Relaxed structures: BaRh3Ge2

In BaRh3Ge2, one Ge atom in 12 was replaced by Ga or As. All runs used one cell of 36 atoms, in which the atoms and the lattice relaxed.

BaRh3Ge2 (Imma), relaxed in r2SCAN:
{"group": "Imma", "cell": {"a": 7.306, "b": 10.182, "c": 5.865}, "sites": [["Ba", "4e", 0, 0.25, 0.7257], ["Ge", "8h", 0, 0.0798, 0.2141], ["Rh", "4c", 0.25, 0.25, 0.25], ["Rh", "8f", 0.2239, 0, 0.5]]}

BaRh3Ge2 (Imma), relaxed in HSE06:
{"group": "Imma", "cell": {"a": 7.264, "b": 10.143, "c": 5.852}, "sites": [["Ba", "4e", 0, 0.25, 0.2762], ["Ge", "8h", 0, 0.0794, 0.7867], ["Rh", "4d", 0.25, 0.25, 0.75], ["Rh", "8f", 0.2232, 0, 0.5]]}

BaRh3Ge2 (Imma), relaxed in HISS:
{"group": "Imma", "cell": {"a": 7.225, "b": 10.118, "c": 5.838}, "sites": [["Ba", "4e", 0, 0.25, 0.2763], ["Ge", "8h", 0, 0.0791, 0.7866], ["Rh", "4d", 0.25, 0.25, 0.75], ["Rh", "8f", 0.2232, 0, 0.5]]}

Ga substituting for Ge in BaRh3Ge2 (Imma), 1 in 12, relaxed in r2SCAN:
36
Lattice="-7.3118 0 0 0 -10.1781 0.0063 -3.6559 -5.0945 8.8061" pbc="T T T"
Rh -5.328 -5.071 0.009
Rh -1.984 -5.071 0.009
Ga -7.312 -9.354 1.318
Ge -7.312 -5.935 1.293
Ba -3.656 -2.527 1.327
Rh -5.439 -7.62 1.472
Rh -1.873 -7.62 1.472
Ge -3.656 -9.338 1.608
Ba -7.312 -2.537 1.607
Ge -3.656 -5.868 1.67
Rh -5.555 -10.199 2.943
Rh -1.757 -10.199 2.943
Rh -5.659 -5.072 2.931
Rh -1.653 -5.072 2.931
Ge -3.656 -4.206 4.215
Ge -3.656 -11.131 4.288
Ba -7.312 -7.648 4.261
Rh -9.027 -2.549 4.398
Rh -5.597 -2.549 4.398
Ba -3.656 -7.653 4.522
Ge -7.312 -10.924 4.583
Ge -7.312 -4.351 4.642
Rh -9.339 -10.187 5.88
Rh -5.285 -10.187 5.88
Rh -9.362 -5.1 5.868
Rh -5.261 -5.1 5.868
Ge -7.312 -9.41 7.128
Ge -7.312 -5.857 7.098
Ba -3.656 -12.746 7.255
Rh -9.063 -7.637 7.345
Rh -5.561 -7.637 7.345
Ba -7.312 -12.709 7.455
Ge -3.656 -9.306 7.522
Ge -3.656 -5.958 7.539
Rh -8.968 -5.112 8.796
Rh -5.656 -5.112 8.796

Ga substituting for Ge in BaRh3Ge2 (Imma), 1 in 12, relaxed in PBEsol:
36
Lattice="-7.3179 0 0 0 -10.0478 0.0044 -3.659 -5.0277 8.6965" pbc="T T T"
Rh -5.333 -5.008 0.007
Rh -1.985 -5.008 0.007
Ga -7.318 -9.229 1.284
Ge -7.318 -5.865 1.266
Ba -3.659 -2.497 1.3
Rh -5.444 -7.524 1.453
Rh -1.874 -7.524 1.453
Ge -3.659 -9.225 1.608
Ba -7.318 -2.505 1.597
Ge -3.659 -5.798 1.654
Rh -5.578 -10.066 2.904
Rh -1.74 -10.066 2.904
Rh -5.662 -5.007 2.894
Rh -1.656 -5.007 2.894
Ge -3.659 -10.978 4.209
Ba -7.318 -7.549 4.203
Ge -3.659 -4.144 4.15
Rh -9.043 -2.516 4.344
Rh -5.593 -2.516 4.344
Ge -7.318 -10.785 4.537
Ba -3.659 -7.551 4.472
Ge -7.318 -4.291 4.589
Rh -9.349 -10.055 5.806
Rh -5.287 -10.055 5.806
Rh -9.37 -5.033 5.794
Rh -5.265 -5.033 5.794
Ge -7.318 -9.286 7.031
Ge -7.318 -5.787 7.005
Ba -3.659 -12.578 7.15
Rh -9.077 -7.538 7.251
Rh -5.559 -7.538 7.251
Ba -7.318 -12.549 7.37
Ge -3.659 -9.182 7.44
Ge -3.659 -5.884 7.46
Rh -8.972 -5.044 8.687
Rh -5.664 -5.044 8.687

Ga substituting for Ge in BaRh3Ge2 (Imma), 1 in 12, relaxed in HSE06:
36
Lattice="-7.2737 0 0 0 -10.1422 0.0068 -3.6369 -5.077 8.7885" pbc="T T T"
Rh -5.281 -5.056 0.007
Rh -1.993 -5.056 0.007
Ga -7.274 -9.324 1.298
Ge -7.274 -5.9 1.272
Ba -3.637 -2.516 1.315
Rh -5.407 -7.589 1.47
Rh -1.867 -7.589 1.47
Ge -3.637 -9.308 1.617
Ba -7.274 -2.526 1.615
Ge -3.637 -5.836 1.683
Rh -5.536 -10.16 2.943
Rh -1.738 -10.16 2.943
Rh -5.643 -5.056 2.926
Rh -1.631 -5.056 2.926
Ba -7.274 -7.62 4.236
Ge -3.637 -4.206 4.196
Ge -3.637 -11.084 4.274
Rh -8.987 -2.54 4.391
Rh -5.561 -2.54 4.391
Ba -3.637 -7.629 4.534
Ge -7.274 -10.889 4.585
Ge -7.274 -4.334 4.635
Rh -9.292 -10.152 5.87
Rh -5.256 -10.152 5.87
Rh -9.313 -5.084 5.855
Rh -5.234 -5.084 5.855
Ge -7.274 -9.371 7.107
Ge -7.274 -5.844 7.076
Ba -3.637 -12.704 7.221
Rh -9.029 -7.61 7.329
Rh -5.519 -7.61 7.329
Ba -7.274 -12.666 7.453
Ge -3.637 -9.297 7.523
Ge -3.637 -5.922 7.533
Rh -8.903 -5.094 8.773
Rh -5.644 -5.094 8.773

Ga substituting for Ge in BaRh3Ge2 (Imma), 1 in 12, relaxed in HISS:
36
Lattice="-7.2278 0 0 0 -10.1203 0.0064 -3.6139 -5.0657 8.7697" pbc="T T T"
Rh -5.24 -5.046 0.007
Rh -1.988 -5.046 0.007
Ga -7.228 -9.3 1.278
Ge -7.228 -5.886 1.26
Ba -3.614 -2.51 1.308
Rh -5.366 -7.573 1.467
Rh -1.862 -7.573 1.467
Ge -3.614 -9.301 1.628
Ba -7.228 -2.517 1.617
Ge -3.614 -5.814 1.688
Rh -5.523 -10.135 2.938
Rh -1.704 -10.135 2.938
Rh -5.619 -5.046 2.92
Rh -1.609 -5.046 2.92
Ge -3.614 -11.038 4.249
Ba -7.228 -7.606 4.218
Ge -3.614 -4.217 4.176
Rh -8.947 -2.534 4.385
Rh -5.508 -2.534 4.385
Ba -3.614 -7.613 4.533
Ge -7.228 -10.876 4.589
Ge -7.228 -4.317 4.627
Rh -9.255 -5.073 5.842
Rh -5.201 -5.073 5.842
Rh -9.238 -10.131 5.858
Rh -5.218 -10.131 5.858
Ge -7.228 -9.351 7.088
Ge -7.228 -5.834 7.056
Ba -3.614 -12.675 7.191
Rh -8.98 -7.594 7.31
Rh -5.475 -7.594 7.31
Ba -7.228 -12.641 7.448
Ge -3.614 -9.29 7.518
Ge -3.614 -5.894 7.525
Rh -8.836 -5.081 8.752
Rh -5.619 -5.081 8.752

As substituting for Ge in BaRh3Ge2 (Imma), 1 in 12, relaxed in r2SCAN:
36
Lattice="-7.2979 0 0 0 -10.1927 -0.0042 -3.649 -5.0927 8.807" pbc="T T T"
Rh -5.284 -10.193 0.005
Rh -2.013 -10.193 0.005
Ge -7.298 -5.849 1.245
As -7.298 -9.404 1.25
Ba -3.649 -2.565 1.335
Rh -5.552 -7.639 1.468
Rh -1.746 -7.639 1.468
Ba -7.298 -2.538 1.6
Ge -3.649 -9.334 1.674
Ge -3.649 -5.98 1.654
Rh -5.683 -10.187 2.94
Rh -1.615 -10.187 2.94
Rh -5.643 -5.1 2.937
Rh -1.655 -5.1 2.937
Ge -3.649 -10.972 4.172
Ge -3.649 -4.288 4.207
Ba -7.298 -7.629 4.272
Rh -5.441 -12.737 4.402
Rh -1.857 -12.737 4.402
Ba -3.649 -7.637 4.542
Ge -7.298 -11.031 4.627
Ge -7.298 -4.246 4.579
Rh -9.311 -10.188 5.865
Rh -5.285 -10.188 5.865
Rh -9.287 -5.088 5.873
Rh -5.309 -5.088 5.873
Ge -7.298 -9.367 7.125
Ba -3.649 -12.74 7.203
Ge -7.298 -5.934 7.153
Rh -9.141 -7.643 7.341
Rh -5.455 -7.643 7.341
Ba -7.298 -12.751 7.472
Ge -3.649 -5.925 7.507
Ge -3.649 -9.395 7.553
Rh -8.915 -10.193 8.802
Rh -5.681 -10.193 8.802

As substituting for Ge in BaRh3Ge2 (Imma), 1 in 12, relaxed in PBEsol:
36
Lattice="-7.2966 0 0 0 -10.0642 -0.0029 -3.6483 -5.0296 8.7014" pbc="T T T"
Rh -5.28 -10.064 0.007
Rh -2.016 -10.064 0.007
As -7.297 -9.284 1.221
Ge -7.297 -5.778 1.219
Ba -3.648 -2.532 1.314
Rh -5.553 -7.546 1.451
Rh -1.744 -7.546 1.451
Ge -3.648 -5.914 1.649
Ba -7.297 -2.508 1.588
Ge -3.648 -9.206 1.667
Rh -5.688 -10.056 2.904
Rh -1.609 -10.056 2.904
Rh -5.646 -5.04 2.904
Rh -1.65 -5.04 2.904
Ge -3.648 -10.832 4.111
Ge -3.648 -4.24 4.145
Ba -7.297 -7.535 4.213
Rh -5.429 -12.577 4.351
Rh -1.867 -12.577 4.351
Ba -3.648 -7.542 4.501
Ge -7.297 -4.179 4.533
Ge -7.297 -10.908 4.579
Rh -9.307 -10.06 5.795
Rh -5.286 -10.06 5.795
Rh -9.283 -5.023 5.804
Rh -5.31 -5.023 5.804
Ge -7.297 -9.237 7.031
Ba -3.648 -12.578 7.108
Ge -7.297 -5.87 7.058
Rh -9.145 -7.548 7.254
Rh -5.449 -7.548 7.254
Ba -7.297 -12.59 7.392
Ge -3.648 -5.847 7.432
Ge -3.648 -9.275 7.473
Rh -8.909 -10.067 8.698
Rh -5.684 -10.067 8.698

As substituting for Ge in BaRh3Ge2 (Imma), 1 in 12, relaxed in HSE06:
36
Lattice="-7.255 0 0 0 -10.1505 -0.0035 -3.6275 -5.0722 8.7852" pbc="T T T"
Rh -5.25 -10.149 0.009
Rh -2.005 -10.149 0.009
As -7.255 -9.375 1.242
Ge -7.255 -5.823 1.243
Ba -3.627 -2.556 1.32
Rh -5.533 -7.613 1.461
Rh -1.722 -7.613 1.461
Ge -3.627 -5.967 1.649
Ba -7.255 -2.533 1.609
Ge -3.627 -9.288 1.672
Rh -5.654 -10.145 2.929
Rh -1.601 -10.145 2.929
Rh -5.609 -5.079 2.931
Rh -1.646 -5.079 2.931
Ge -3.628 -10.926 4.16
Ge -3.627 -4.267 4.195
Ba -7.255 -7.599 4.252
Rh -5.418 -12.684 4.39
Rh -1.837 -12.684 4.39
Ba -3.627 -7.603 4.544
Ge -7.255 -10.975 4.617
Ge -7.255 -4.241 4.576
Rh -9.261 -10.144 5.85
Rh -5.249 -10.144 5.85
Rh -9.243 -5.066 5.861
Rh -5.267 -5.066 5.861
Ge -7.255 -9.33 7.107
Ge -7.255 -5.903 7.131
Ba -3.628 -12.683 7.176
Rh -9.088 -7.611 7.324
Rh -5.422 -7.611 7.324
Ba -7.255 -12.696 7.459
Ge -3.628 -9.358 7.537
Ge -3.627 -5.894 7.501
Rh -8.86 -10.152 8.781
Rh -5.65 -10.152 8.781

As substituting for Ge in BaRh3Ge2 (Imma), 1 in 12, relaxed in HISS:
36
Lattice="-7.2096 0 0 0 -10.1331 -0.0036 -3.6048 -5.0634 8.7685" pbc="T T T"
Rh -5.221 -10.131 0.01
Rh -1.989 -10.131 0.01
As -7.21 -9.362 1.244
Ge -7.21 -5.813 1.243
Ba -3.605 -2.551 1.317
Rh -5.496 -7.6 1.457
Rh -1.713 -7.6 1.457
Ge -3.605 -5.952 1.644
Ba -7.21 -2.531 1.607
Ge -3.605 -9.277 1.665
Rh -5.614 -10.129 2.923
Rh -1.596 -10.129 2.923
Rh -5.574 -5.069 2.925
Rh -1.636 -5.069 2.925
Ge -3.605 -10.914 4.156
Ba -7.21 -7.586 4.245
Ge -3.605 -4.255 4.188
Rh -5.396 -12.663 4.381
Rh -1.814 -12.663 4.381
Ba -3.605 -7.59 4.532
Ge -7.21 -10.946 4.607
Ge -7.21 -4.245 4.571
Rh -9.205 -10.126 5.839
Rh -5.214 -10.126 5.839
Rh -9.191 -5.058 5.851
Rh -5.228 -5.058 5.851
Ge -7.21 -9.32 7.095
Ge -7.21 -5.885 7.116
Ba -3.605 -12.661 7.164
Rh -9.026 -7.598 7.31
Rh -5.394 -7.598 7.31
Ba -7.21 -12.673 7.443
Ge -3.605 -9.34 7.522
Ge -3.605 -5.887 7.486
Rh -8.806 -10.135 8.763
Rh -5.613 -10.135 8.763
